Computed properties of SrCa5P3At3 (Cm)

SrCa5P3At3 was modelled from Sr2PAt (R-3m; itself a constructed crystal) by replacing 83.3% of the Sr by Ca in an ordered pattern.

How was it computed?
r2SCAN: meta-GGA DFT, gave the structure
HSE06: hybrid DFT, at the r2SCAN geometry
PBEsol: plane-wave DFT, relaxed for itself

Computing times, on virtual CPUs of a shared AMD EPYC server
Method | k-points | One run
r2SCAN | 4×4×3 | 2.5 min on 1 CPU
PBEsol | 4×4×3 | 1.9 min on 1 CPU
r2SCAN+D3(BJ) | 4×4×3 | 98 s on 1 CPU
HSE06 | 2×2×2 | 75 s on 2 CPUs
One run is the wall time to compute the 12-atom cell from scratch, at fixed geometry with those k-points, plus any analysis of its bands, orbitals and charges, which differs between methods.

The formation energy's elemental references include orthorhombic P. Spin-orbit coupling splits the 6p bands of At by 2 eV or more, so the gaps, masses and densities of states of a method without it are rough.

Where are the atoms?
The crystal is monoclinic (Cm). Its primitive cell in POSCAR format:
SrCa5P3At3
1.0
6.5601 -3.7875 -0.0008
0.0001 7.5752 0.0004
-2.1874 1.2629 7.677
P Sr Ca At
3 1 5 3
Direct
0.9965 0 0.0048
0.335 0.6617 0.0046
0.6733 0.3383 0.0046
0.2666 0 0.8002
0.6075 0.666 0.8232
0.9415 0.334 0.8232
0.0635 0.6694 0.1837
0.3941 0.3306 0.1837
0.7263 0 0.1836
0.5071 0 0.4957
0.8233 0.658 0.4963
0.1653 0.342 0.4963

What is known of its stability?
At 0 K, r2SCAN finds no imaginary vibration at the zone centre. Its r2SCAN energy of mixing from Sr2PAt and Ca2PAt in the R-3m structure is +4 meV/atom.

What does the calculation predict?
Property | Method and value
Band gap (eV) | r2SCAN gives 2.08, HSE06 gives 2.48, PBEsol gives 1.57
Formation energy (eV/atom) | r2SCAN gives −1.645, PBEsol gives −1.411
Volume per atom (Å³) | r2SCAN gives 31.79, PBEsol gives 30.51
Mean static permittivity | r2SCAN gives 11.8, PBEsol gives 12.9

In r2SCAN the gap is indirect; the valence edge is mainly P p; the conduction edge is mainly Ca d.